Relaxed crystal structures

NpO2(CO3) (Imm2), relaxed in r2SCAN+rVV10:
{"group": "Imm2", "cell": {"a": 4.814, "b": 8.986, "c": 4.27}, "sites": [["Np", "2a", 0, 0, 0], ["C", "2b", 0, 0.5, 0.1169], ["O", "2b", 0, 0.5, 0.4202], ["O", "4c", 0.2632, 0, 0.487], ["O", "4d", 0, 0.1936, 0.9984]]}

NpTiO5 (P2221), relaxed in r2SCAN+rVV10:
{"group": "P222_1", "cell": {"a": 4.031, "b": 6.302, "c": 7.202}, "sites": [["Np", "2c", 0, 0.451, 0.25], ["Ti", "2a", 0.0868, 0, 0], ["O", "2a", 0.5029, 0, 0], ["O", "2c", 0, 0.1097, 0.25], ["O", "2d", 0.5, 0.4468, 0.25], ["O", "4e", 1.0086, 0.3116, 0.9447]]}

UTiO5 (P21), relaxed in r2SCAN+rVV10:
{"group": "P2_1", "cell": {"a": 4.062, "b": 7.245, "c": 6.313, "beta": 89.92}, "sites": [["U", "2a", -0.0007, 0, 0.0552], ["Ti", "2a", 0.0869, 0.7615, 0.4984], ["O", "2a", 0.0007, 0.013, 0.3902], ["O", "2a", 0.0086, 0.8202, 0.806], ["O", "2a", 0.011, 0.7141, 0.1861], ["O", "2a", 0.501, 0.2609, 0.5023], ["O", "2a", 0.5004, 0.5092, 0.9472]]}

UVO5 (P2221), relaxed in r2SCAN+rVV10:
{"group": "P222_1", "cell": {"a": 4.119, "b": 6.205, "c": 7.156}, "sites": [["U", "2c", 0, 0.4478, 0.25], ["V", "2a", 0.0961, 0, 0], ["O", "2a", 0.4811, 0, 0], ["O", "2c", 0, 0.0648, 0.25], ["O", "2d", 0.5, 0.4463, 0.25], ["O", "4e", 0.0059, 0.2935, 0.9581]]}

PaUO5 (Pmma), relaxed in r2SCAN+rVV10:
{"group": "Pmma", "cell": {"a": 7.859, "b": 4.165, "c": 6.834}, "sites": [["Pa", "2e", 0.25, 0, 0.4636], ["U", "2a", 0, 0, 0], ["O", "2b", 0, 0.5, 0], ["O", "2e", 0.25, 0, 0.1262], ["O", "2f", 0.25, 0.5, 0.456], ["O", "4i", 0.0486, 0, 0.6864]]}

UTaO5 (P2221), relaxed in r2SCAN+rVV10:
{"group": "P222_1", "cell": {"a": 4.06, "b": 6.448, "c": 7.464}, "sites": [["U", "2c", 0, 0.4575, 0.25], ["Ta", "2a", 0.0717, 0, 0], ["O", "2a", 0.5162, 0, 0], ["O", "2c", 0, 0.0856, 0.25], ["O", "2d", 0.5, 0.4512, 0.25], ["O", "4e", 0.0097, 0.304, 0.9563]]}

TaNbO5 (Cc), relaxed in r2SCAN+rVV10:
{"group": "Cc", "cell": {"a": 12.781, "b": 4.858, "c": 5.527, "beta": 104.7}, "sites": [["Nb", "4a", 0.14, 0.2416, 0.25], ["Ta", "4a", 0.8607, 0.7544, 0.7378], ["O", "4a", 0.0014, 0.0988, 0.2515], ["O", "4a", 0.1096, 0.4421, 0.9665], ["O", "4a", 0.8921, 0.5561, 0.0305], ["O", "4a", 0.2959, 0.4289, 0.3724], ["O", "4a", 0.7067, 0.5736, 0.6283]]}

PaUO5 (Ima2), relaxed in r2SCAN+rVV10:
{"group": "Ima2", "cell": {"a": 12.739, "b": 5.102, "c": 5.989}, "sites": [["Pa", "4b", 0.25, 0.0284, 0], ["U", "4a", 0, 0, 0.3069], ["O", "4b", 0.25, 0.7184, 0.2391], ["O", "8c", 0.0661, 0.7144, 0.5352], ["O", "8c", 0.1454, 0.2188, 0.2661]]}

Pa2O5 (Ima2), relaxed in r2SCAN+rVV10:
{"group": "Ima2", "cell": {"a": 11.775, "b": 5.299, "c": 5.469}, "sites": [["Pa", "4b", 0.25, 0.011, 0], ["Pa", "4a", 0, 0, 0.4219], ["O", "4b", 0.25, 0.8756, 0.3708], ["O", "8c", 0.0755, 0.681, 0.5926], ["O", "8c", 0.1306, 0.2975, 0.222]]}

PaUO5 (Ima2), relaxed in r2SCAN+rVV10:
{"group": "Ima2", "cell": {"a": 11.714, "b": 5.268, "c": 5.479}, "sites": [["U", "4b", 0.25, 0.0074, 0], ["Pa", "4a", 0, 0, 0.4386], ["O", "4b", 0.25, 0.8635, 0.3853], ["O", "8c", 0.0752, 0.6797, 0.6113], ["O", "8c", 0.1313, 0.3026, 0.2433]]}

PaUO5 (Pmma), relaxed in r2SCAN:
{"group": "Pmma", "cell": {"a": 7.889, "b": 4.172, "c": 6.845}, "sites": [["Pa", "2e", 0.25, 0, 0.4641], ["U", "2a", 0, 0, 0], ["O", "2b", 0, 0.5, 0], ["O", "2e", 0.25, 0, 0.1264], ["O", "2f", 0.25, 0.5, 0.4569], ["O", "4i", 0.0493, 0, 0.6867]]}
